Relaxed surfaces of SnGe3Se4 (Pm)

Miller indices refer to the conventional cell with roughly a = 11.1 Å, b = 3.9 Å, c = 4.5 Å, beta = 90.2°. A slab's termination, or an adsorbate's site, needn't be the most stable one. Unless it was free, the lattice is the bulk crystal's, which may come from another functional.

A (100) slab (3 Ge, 4 Se and 1 Sn atoms), relaxed in r2SCAN+rVV10 with the first 4 atoms held:
8
Lattice="3.8761 0 0 0 4.5703 0 0 0 22.6705" pbc="T T F"
Se 0 2.314 9.651
Ge 1.938 3.991 9.904
Sn 0 0.442 12.591
Se 1.938 2.326 13.022
Ge 0 1.725 7.198
Se 1.938 0.036 7.418
Se 0 4.501 15.295
Ge 1.938 2.807 15.504

A (100) slab (3 Ge, 4 Se and 1 Sn atoms), relaxed in r2SCAN+rVV10 with the first 4 atoms held:
8
Lattice="3.8761 0 0 0 4.5703 0 0 0 22.6748" pbc="T T F"
Se 0 4.532 9.866
Ge 1.938 2.844 10.08
Ge 0 1.695 12.771
Se 1.938 0.017 13.064
Sn 0 0.46 7.196
Se 1.938 2.353 7.575
Se 0 2.304 15.26
Ge 1.938 3.99 15.51

A (100) slab (6 Ge, 8 Se and 2 Sn atoms), relaxed in r2SCAN+rVV10 with the first 8 atoms held:
16
Lattice="3.8761 0 0 0 4.5703 0 0 0 33.7522" pbc="T T F"
Sn 0 0.442 12.591
Se 1.938 2.326 13.022
Se 0 4.489 15.317
Ge 1.938 2.801 15.53
Ge 0 1.652 18.222
Se 1.938 4.545 18.515
Se 0 2.272 20.733
Ge 1.938 3.949 20.986
Ge 0 1.78 7.2
Se 1.938 0.079 7.372
Se 0 2.351 9.659
Ge 1.938 4.05 9.851
Sn 0 0.35 23.737
Se 1.938 2.256 24.064
Se 0 4.416 26.428
Ge 1.938 2.708 26.556
